Relaxed structures from a DFT study of a free-standing (001) film of 6 cation layers cut from polar orthorhombic (Pca21) ZrO2; polar axis c, 1×2 cell, with 2 × (OH⁻ added on the positive face and H⁺ added on the negative face), doped with 1 Ge for Zr per 53 Å² cell

They can include metastable forms, forms that only their symmetry keeps from distorting, and reference structures, such as a clean host or a free molecule. Many lattices were held, and may come from another functional. Learned potentials proposed many of the starting structures, and made any amorphous part.

A film (1 Ge, 4 H, 50 O and 23 Zr atoms), relaxed in r2SCAN+rVV10:
78
Lattice="5.0622 0 0 0 10.5463 0 0 0 30.6" pbc="T T F"
H 1.558 1.898 7.015
O 2.17 1.255 7.404
H 3.483 4.756 7.431
O 2.725 4.133 7.467
O 4.693 5.976 8.108
O 0.607 8.615 8.184
O 0.295 3.188 8.329
O 4.419 0.55 8.695
Zr 3.565 2.416 8.717
Zr 1.196 4.896 8.772
Zr 1.189 10.448 8.795
Zr 4.087 7.704 8.919
O 2.39 6.493 9.775
O 2.793 9.173 9.785
O 2.204 1.277 10.028
O 2.706 3.829 10.02
O 0.414 4.612 10.719
O 4.744 7.206 10.713
O 4.559 2.054 10.845
O 0.472 9.825 10.759
Zr 3.744 0.191 11.155
Zr 3.658 5.339 11.248
Zr 1.526 8.06 11.185
Zr 1.329 2.747 11.334
O 2.372 6.605 12.437
O 2.843 9.229 12.413
O 2.344 1.304 12.526
O 2.749 3.974 12.536
O 4.685 5.854 13.146
O 0.504 8.476 13.145
O 4.708 0.588 13.162
O 0.443 3.239 13.246
Zr 3.796 7.686 13.742
Zr 1.4 10.296 13.739
Zr 3.742 2.374 13.779
Zr 1.373 5.062 13.807
O 2.371 1.162 15.046
O 2.792 3.815 15.045
O 2.384 6.465 15.017
O 2.798 9.086 15.008
O 4.74 7.165 15.623
O 0.435 9.803 15.649
O 4.717 1.892 15.687
O 0.449 4.553 15.703
Zr 3.761 0.088 16.3
Zr 1.417 2.729 16.296
Zr 3.752 5.389 16.301
Zr 1.398 8.017 16.283
O 2.397 1.313 17.576
O 2.798 3.967 17.555
O 2.366 6.62 17.555
O 2.763 9.214 17.556
O 4.754 0.612 18.22
O 0.442 3.248 18.17
O 4.72 5.924 18.206
O 0.393 8.525 18.207
Zr 3.793 2.388 18.785
Zr 1.389 5.08 18.79
Zr 3.689 7.703 18.908
Zr 1.437 10.255 18.858
O 2.779 3.788 20.019
O 2.315 1.28 20.107
O 2.439 6.335 20.058
O 2.988 9.29 20.064
O 0.348 4.463 20.698
O 4.752 1.879 20.839
O 0.529 9.831 20.772
O 4.653 7.149 20.961
Zr 3.695 0.185 21.316
Zr 1.527 2.823 21.333
Zr 3.633 5.254 21.263
Ge 0.311 8.45 21.888
O 2.582 4.158 22.514
O 2.318 1.247 22.654
O 1.681 7.84 22.782
H 2.461 8.439 22.842
O 4.087 9.305 22.777
H 2.508 1.392 23.585

A film (1 Ge, 4 H, 50 O and 23 Zr atoms), relaxed in r2SCAN+rVV10:
78
Lattice="5.0622 0 0 0 10.5463 0 0 0 30.6" pbc="T T F"
H 1.433 2.002 7.016
O 2.043 1.361 7.408
H 3.354 4.864 7.438
O 2.596 4.24 7.474
O 4.565 6.082 8.114
O 0.482 8.72 8.194
O 0.168 3.295 8.34
O 4.291 0.656 8.699
Zr 3.436 2.523 8.723
Zr 1.061 0.009 8.802
Zr 1.068 5.003 8.78
Zr 3.96 7.811 8.927
O 2.263 6.599 9.787
O 2.667 9.28 9.796
O 2.076 1.385 10.031
O 2.578 3.937 10.027
O 0.285 4.72 10.728
O 4.619 7.312 10.719
O 4.429 2.16 10.85
O 0.347 9.935 10.769
Zr 3.615 0.296 11.162
Zr 1.399 8.167 11.195
Zr 1.197 2.854 11.339
Zr 3.53 5.449 11.256
O 2.718 9.334 12.427
O 2.214 1.41 12.523
O 2.619 4.081 12.54
O 2.247 6.713 12.453
O 0.373 8.578 13.142
O 4.579 0.697 13.17
O 4.556 5.962 13.16
O 0.314 3.344 13.254
Zr 1.269 10.398 13.741
Zr 3.602 2.483 13.777
Zr 1.25 5.172 13.813
Zr 3.675 7.792 13.762
O 2.232 1.267 15.037
O 2.654 3.922 15.048
O 2.259 6.57 15.044
O 2.673 9.188 15.029
O 0.308 9.902 15.631
O 4.555 2.01 15.697
O 0.305 4.651 15.687
O 4.628 7.273 15.652
Zr 3.642 0.175 16.298
Zr 1.247 2.838 16.275
Zr 3.63 5.5 16.305
Zr 1.29 8.14 16.334
O 2.236 1.411 17.534
O 2.63 4.064 17.544
O 2.28 6.718 17.613
O 2.68 9.364 17.601
O 4.659 0.763 18.209
O 0.306 3.354 18.207
O 4.648 5.978 18.194
O 0.297 8.668 18.175
Zr 3.565 2.483 18.685
Zr 1.293 5.121 18.856
Zr 3.669 7.797 18.88
Zr 1.348 10.454 18.947
O 2.905 3.966 20.027
O 2.307 1.474 20.11
O 2.563 9.044 20.111
O 2.333 6.441 20.163
O 4.777 7.143 20.712
O 0.234 9.958 20.673
O 0.426 4.38 20.845
Zr 3.69 5.368 21.336
Zr 1.355 8.079 21.361
Zr 1.723 2.903 21.524
Ge 5.04 10.537 22.349
O 0.561 1.622 22.479
O 2.921 4.032 22.605
O 2.636 6.904 22.624
O 3.377 0.212 22.862
O 0.902 9.195 23.043
H 2.842 9.992 23.119
H 2.596 6.908 23.584

A film (1 Ge, 4 H, 50 O and 23 Zr atoms), relaxed in r2SCAN+rVV10:
78
Lattice="5.0622 0 0 0 10.5463 0 0 0 30.6" pbc="T T F"
H 1.556 1.931 6.993
O 2.171 1.287 7.375
O 2.73 4.163 7.438
H 3.488 4.787 7.401
O 4.697 6.008 8.075
O 0.62 8.641 8.158
O 0.298 3.219 8.29
O 4.423 0.576 8.654
Zr 3.57 2.444 8.685
Zr 1.198 4.925 8.738
Zr 1.193 10.478 8.766
Zr 4.095 7.736 8.89
O 2.397 6.521 9.749
O 2.801 9.202 9.766
O 2.208 1.305 9.999
O 2.707 3.856 9.992
O 0.412 4.639 10.679
O 4.752 7.234 10.682
O 0.475 9.853 10.728
O 4.563 2.081 10.803
Zr 3.746 0.219 11.128
Zr 3.661 5.37 11.215
Zr 1.533 8.089 11.158
Zr 1.328 2.778 11.303
O 2.379 6.635 12.415
O 2.85 9.259 12.402
O 2.345 1.338 12.496
O 2.746 4.011 12.513
O 4.715 0.623 13.11
O 4.698 5.883 13.099
O 0.513 8.502 13.107
O 0.439 3.279 13.209
Zr 3.737 2.41 13.743
Zr 3.814 7.705 13.711
Zr 1.39 10.327 13.71
Zr 1.374 5.089 13.787
O 2.37 1.185 15.017
O 2.784 3.833 15.038
O 2.421 6.474 14.994
O 2.828 9.104 15.026
O 4.722 1.92 15.599
O 4.793 7.156 15.552
O 0.437 9.826 15.581
O 0.449 4.576 15.698
Zr 1.423 8.029 16.242
Zr 3.758 0.12 16.26
Zr 1.396 2.746 16.275
Zr 3.758 5.428 16.293
O 2.411 1.371 17.541
O 2.806 4.004 17.558
O 2.408 6.665 17.555
O 2.782 9.304 17.718
O 4.84 0.761 17.991
O 0.397 8.515 17.976
O 0.433 3.311 18.186
O 4.755 6 18.22
Zr 3.769 2.397 18.744
Zr 1.419 5.12 18.78
Zr 1.27 10.276 18.827
Zr 3.807 7.778 18.963
O 4.582 9.604 19.935
O 2.809 3.78 20.026
O 2.37 1.201 20.073
O 2.506 6.344 20.071
O 2.075 9.146 20.598
O 0.356 4.419 20.751
O 4.83 1.709 20.87
O 4.791 7.162 20.862
Zr 1.565 2.779 21.311
Zr 3.657 5.253 21.293
Zr 3.73 0.09 21.391
Ge 0.831 8.326 21.61
O 2.636 4.089 22.518
O 4.953 9.485 22.563
O 2.343 1.244 22.684
O 1.868 7.318 22.69
H 2.564 1.558 23.566
H 1.787 7.598 23.607

A film (1 Ge, 4 H, 50 O and 23 Zr atoms), relaxed in r2SCAN+rVV10:
78
Lattice="5.0622 0 0 0 10.5463 0 0 0 30.6" pbc="T T F"
H 1.555 1.929 6.994
O 2.168 1.286 7.38
O 2.726 4.163 7.444
H 3.484 4.786 7.406
O 4.693 6.008 8.082
O 0.613 8.643 8.162
O 0.293 3.219 8.297
O 4.418 0.576 8.664
Zr 3.565 2.445 8.692
Zr 1.194 4.925 8.744
Zr 1.188 10.478 8.772
Zr 4.09 7.736 8.895
O 2.392 6.522 9.754
O 2.795 9.202 9.77
O 2.202 1.306 10.004
O 2.702 3.857 9.997
O 0.408 4.64 10.685
O 4.747 7.236 10.688
O 0.471 9.853 10.734
O 4.558 2.083 10.81
Zr 3.742 0.22 11.132
Zr 3.656 5.37 11.22
Zr 1.529 8.089 11.163
Zr 1.324 2.779 11.308
O 2.375 6.635 12.42
O 2.846 9.26 12.406
O 2.341 1.339 12.5
O 2.742 4.012 12.519
O 4.711 0.623 13.115
O 4.695 5.883 13.104
O 0.51 8.502 13.112
O 0.435 3.28 13.215
Zr 3.734 2.41 13.747
Zr 3.811 7.706 13.715
Zr 1.387 10.327 13.714
Zr 1.371 5.09 13.792
O 2.366 1.186 15.021
O 2.781 3.834 15.043
O 2.418 6.474 14.998
O 2.824 9.105 15.03
O 4.719 1.921 15.603
O 4.79 7.156 15.556
O 0.434 9.827 15.585
O 0.446 4.577 15.704
Zr 1.42 8.029 16.246
Zr 3.756 0.12 16.263
Zr 1.393 2.747 16.279
Zr 3.755 5.428 16.298
O 2.407 1.371 17.546
O 2.802 4.004 17.563
O 2.405 6.665 17.559
O 2.781 9.305 17.72
O 4.836 0.761 17.995
O 0.395 8.515 17.979
O 0.429 3.311 18.192
O 4.751 6 18.224
Zr 3.765 2.396 18.749
Zr 1.415 5.119 18.784
Zr 1.27 10.277 18.828
Zr 3.804 7.779 18.967
O 4.585 9.604 19.939
O 2.805 3.779 20.032
O 2.369 1.198 20.079
O 2.503 6.343 20.073
O 2.08 9.139 20.592
O 0.352 4.418 20.758
O 4.828 1.707 20.876
O 4.789 7.161 20.864
Zr 1.562 2.778 21.317
Zr 3.652 5.254 21.298
Zr 3.731 0.086 21.396
Ge 0.836 8.324 21.606
O 2.631 4.09 22.524
O 4.961 9.481 22.563
O 2.342 1.241 22.687
O 1.894 7.325 22.678
H 2.556 1.546 23.573
H 1.73 7.518 23.606

A film (1 Ge, 4 H, 50 O and 23 Zr atoms), relaxed in r2SCAN+rVV10:
78
Lattice="5.0622 0 0 0 10.5463 0 0 0 30.5" pbc="T T F"
H 1.543 1.996 6.977
O 2.167 1.346 7.336
O 2.747 4.217 7.421
H 3.507 4.84 7.378
O 4.729 6.045 7.99
O 0.678 8.663 8.11
O 0.307 3.265 8.239
O 4.426 0.596 8.547
Zr 3.583 2.481 8.641
Zr 1.21 4.96 8.71
Zr 1.193 10.517 8.711
Zr 4.129 7.765 8.811
O 2.442 6.54 9.705
O 2.844 9.225 9.77
O 2.219 1.329 9.959
O 2.707 3.879 9.974
O 4.819 7.226 10.564
O 4.574 2.105 10.674
O 0.42 4.659 10.663
O 0.488 9.887 10.652
Zr 3.749 0.249 11.074
Zr 1.558 8.104 11.096
Zr 3.675 5.423 11.191
Zr 1.32 2.79 11.261
O 2.417 6.695 12.378
O 2.349 1.37 12.47
O 2.752 4.045 12.495
O 2.854 9.315 12.495
O 4.781 0.746 12.903
O 0.479 8.493 12.892
O 4.735 5.989 13.061
O 0.407 3.324 13.182
Zr 1.271 10.282 13.636
Zr 3.728 2.395 13.689
Zr 1.38 5.146 13.705
Zr 3.863 7.827 13.795
O 2.596 6.359 14.887
O 2.304 1.051 15.012
O 2.769 3.742 15.024
O 4.778 9.647 14.971
O 2.294 8.927 15.312
O 4.968 7.092 15.537
O 4.705 1.818 15.557
O 0.433 4.554 15.651
Zr 1.341 2.727 16.176
Zr 3.747 5.383 16.209
Zr 3.675 0.039 16.278
Ge 1.26 7.889 16.345
O 2.256 6.777 17.393
O 2.333 1.438 17.53
O 2.738 4.08 17.524
O 0.34 8.761 17.622
O 2.847 9.412 17.918
O 4.782 0.799 17.995
O 0.342 3.387 18.113
O 4.65 6.123 18.174
Zr 3.718 2.454 18.704
Zr 1.308 5.153 18.679
Zr 1.328 10.424 18.804
Zr 3.776 7.86 18.936
O 2.665 3.869 19.966
O 2.291 6.495 19.954
O 4.964 9.432 19.994
O 2.408 1.264 20.052
O 2.451 9.211 20.535
O 4.87 1.671 20.726
O 0.203 4.417 20.765
O 4.608 7.065 20.83
Zr 3.814 0.076 21.339
Zr 1.505 2.818 21.279
Zr 3.459 5.329 21.252
Zr 0.972 8.22 21.528
O 2.538 4.059 22.507
O 2.405 1.185 22.589
O 2.244 6.875 22.604
O 4.973 9.518 22.582
H 2.007 6.393 23.403
H 2.529 1.374 23.523

A film (1 Ge, 4 H, 50 O and 23 Zr atoms), relaxed in r2SCAN+rVV10:
78
Lattice="5.0622 0 0 0 10.5463 0 0 0 30.5" pbc="T T F"
H 1.558 1.923 6.979
O 2.18 1.275 7.343
O 2.754 4.14 7.399
H 3.512 4.764 7.356
O 4.729 5.993 8.002
O 0.668 8.617 8.137
O 0.318 3.196 8.244
O 4.437 0.543 8.579
Zr 3.592 2.418 8.644
Zr 1.22 4.905 8.69
Zr 1.206 10.466 8.735
Zr 4.112 7.714 8.818
O 2.43 6.495 9.686
O 2.837 9.179 9.777
O 2.235 1.28 9.97
O 2.726 3.83 9.952
O 0.429 4.608 10.626
O 4.795 7.203 10.586
O 4.586 2.043 10.746
O 0.499 9.854 10.693
Zr 3.757 0.192 11.11
Zr 1.538 8.07 11.114
Zr 3.684 5.362 11.162
Zr 1.343 2.755 11.259
O 2.416 6.639 12.344
O 2.345 1.317 12.478
O 2.763 4 12.473
O 2.867 9.245 12.464
O 4.732 0.607 13.049
O 4.754 5.915 12.995
O 0.494 8.481 12.995
O 0.429 3.264 13.16
Zr 3.743 2.372 13.7
Zr 1.391 5.084 13.714
Zr 3.825 7.689 13.707
Zr 1.354 10.266 13.675
O 2.653 6.283 14.811
O 2.379 1.052 15.02
O 2.765 3.711 15.004
O 2.574 8.881 15.229
O 0.242 9.717 15.427
O 4.743 1.866 15.546
O 5.004 7.137 15.481
O 0.444 4.573 15.626
Zr 1.367 2.754 16.207
Zr 3.78 5.446 16.215
Zr 3.748 0.106 16.296
Ge 1.208 8.133 16.263
O 2.247 6.879 17.288
O 2.401 1.502 17.531
O 2.752 4.143 17.492
O 0.386 8.713 17.785
O 2.852 9.499 17.864
O 4.823 0.881 17.997
O 0.358 3.465 18.111
O 4.617 6.157 18.145
Zr 1.339 5.284 18.59
Zr 3.739 2.546 18.736
Zr 1.338 10.481 18.816
Zr 3.766 7.926 18.9
O 2.62 3.969 19.939
O 2.273 6.576 19.898
O 2.361 1.355 20.047
O 4.915 9.569 20.015
O 2.406 9.304 20.515
O 4.804 1.788 20.716
O 0.141 4.498 20.805
O 4.58 7.162 20.792
Zr 3.419 5.421 21.235
Zr 3.76 0.183 21.341
Zr 1.454 2.931 21.265
Zr 0.906 8.342 21.519
O 2.492 4.161 22.491
O 2.325 1.282 22.581
O 2.196 6.98 22.562
O 4.904 9.613 22.595
H 1.956 6.49 23.356
H 2.426 1.455 23.521

A film (1 Ge, 4 H, 50 O and 23 Zr atoms), relaxed in r2SCAN+rVV10:
78
Lattice="5.0622 0 0 0 10.5463 0 0 0 30.5" pbc="T T F"
H 1.676 2.032 6.976
O 2.27 1.399 7.405
H 3.555 4.905 7.394
O 2.8 4.278 7.47
O 4.805 6.13 7.958
O 0.625 8.829 8.128
O 0.365 3.319 8.326
Zr 3.621 2.598 8.733
Zr 1.251 5.06 8.736
Zr 1.253 0.069 8.799
O 4.478 0.739 8.815
Zr 4.155 7.81 8.839
O 2.483 6.625 9.684
O 2.863 9.318 9.721
O 2.24 1.468 10.029
O 2.775 3.998 10.049
O 0.454 4.757 10.64
O 4.886 7.312 10.585
O 0.563 9.993 10.776
O 4.572 2.264 10.946
Zr 3.812 0.346 11.109
Zr 1.628 8.189 11.103
Zr 1.364 2.95 11.332
Zr 3.736 5.463 11.273
O 2.706 6.918 12.276
O 2.891 9.444 12.371
O 2.355 1.483 12.511
O 2.601 4.287 12.617
O 4.728 0.702 13.137
O 0.567 8.543 13.058
O 4.958 5.9 13.156
O 0.44 3.375 13.298
Zr 1.418 10.376 13.635
Zr 3.902 7.764 13.684
Zr 3.732 2.45 13.751
Ge 1.249 4.939 13.967
O 2.256 6.326 14.795
O 2.345 1.162 15.008
O 2.667 3.803 15.019
O 2.779 9.066 14.969
O 0.394 9.798 15.517
O 4.654 1.916 15.625
O 4.633 7.144 15.575
O 0.384 4.569 15.659
Zr 1.34 7.977 16.141
Zr 3.736 0.067 16.218
Zr 3.634 5.383 16.211
Zr 1.349 2.685 16.264
O 2.308 6.609 17.441
O 2.348 1.315 17.517
O 2.731 3.955 17.518
O 2.759 9.239 17.621
O 0.34 8.473 17.894
O 4.748 0.668 18.018
O 0.352 3.247 18.142
O 4.622 5.938 18.166
Zr 3.702 2.352 18.75
Zr 1.293 5.067 18.705
Zr 1.312 10.252 18.733
Zr 3.749 7.727 18.886
O 2.306 1.144 20.033
O 2.633 3.757 19.976
O 2.243 6.358 19.997
O 4.925 9.447 20.042
O 2.418 9.083 20.382
O 4.734 1.65 20.762
O 0.16 4.336 20.769
O 4.579 6.987 20.766
Zr 1.44 2.719 21.279
Zr 3.415 5.231 21.274
Zr 3.742 10.536 21.322
Zr 0.907 8.167 21.476
O 2.478 3.957 22.506
O 2.263 1.048 22.573
O 2.219 6.858 22.579
O 4.876 9.401 22.584
H 2.324 1.169 23.524
H 2.082 6.565 23.484

A film (1 Ge, 4 H, 50 O and 23 Zr atoms), relaxed in r2SCAN+rVV10:
78
Lattice="5.0622 0 0 0 10.5463 0 0 0 30.7" pbc="T T F"
H 1.54 1.871 7.023
O 2.141 1.278 7.495
O 2.637 4.253 7.547
H 3.383 4.882 7.523
O 0.194 3.369 8.387
O 4.572 6.176 8.476
O 0.283 8.651 8.555
O 4.464 0.706 8.849
Zr 3.496 2.511 8.782
Zr 1.128 5.023 8.891
Zr 1.151 10.436 8.898
Ge 4.016 7.705 9.295
O 2.872 9.134 9.795
O 2.409 6.636 9.874
O 2.188 1.328 10.089
O 2.656 3.918 10.088
O 0.432 4.719 10.846
O 0.563 9.96 10.914
O 4.525 2.18 10.964
O 4.651 7.339 10.956
Zr 3.777 0.281 11.229
Zr 3.652 5.403 11.343
Zr 1.498 8.125 11.291
Zr 1.323 2.809 11.426
O 2.336 6.655 12.528
O 2.857 9.302 12.474
O 2.355 1.376 12.59
O 2.744 4.04 12.62
O 4.713 0.664 13.22
O 4.664 5.899 13.235
O 0.457 3.307 13.342
O 0.533 8.539 13.258
Zr 3.74 2.454 13.849
Zr 3.807 7.744 13.801
Zr 1.408 10.374 13.804
Zr 1.364 5.134 13.9
O 2.377 1.238 15.11
O 2.787 3.887 15.137
O 2.41 6.526 15.093
O 2.838 9.157 15.102
O 4.778 7.205 15.649
O 4.723 1.969 15.718
O 0.462 9.895 15.693
O 0.45 4.632 15.82
Zr 1.412 8.077 16.33
Zr 3.779 0.166 16.355
Zr 1.401 2.802 16.372
Zr 3.739 5.475 16.396
O 2.401 1.416 17.635
O 2.781 4.047 17.66
O 2.384 6.711 17.654
O 2.805 9.339 17.768
O 0.376 8.56 18.058
O 4.792 0.758 18.157
O 0.407 3.332 18.284
O 4.696 6.027 18.315
Zr 3.753 2.445 18.883
Zr 1.36 5.15 18.869
Zr 1.36 10.355 18.875
Zr 3.79 7.818 19.054
O 2.701 3.845 20.127
O 2.364 1.232 20.168
O 2.296 6.438 20.184
O 4.994 9.547 20.2
O 2.483 9.167 20.523
O 4.792 1.739 20.913
O 0.225 4.424 20.919
O 4.64 7.076 20.918
Zr 1.5 2.803 21.423
Zr 3.479 5.315 21.44
Zr 3.805 0.078 21.47
Zr 0.97 8.255 21.626
O 2.314 1.131 22.714
O 2.54 4.033 22.658
O 2.282 6.962 22.745
O 4.933 9.486 22.735
H 2.381 1.265 23.663
H 2.195 6.743 23.677
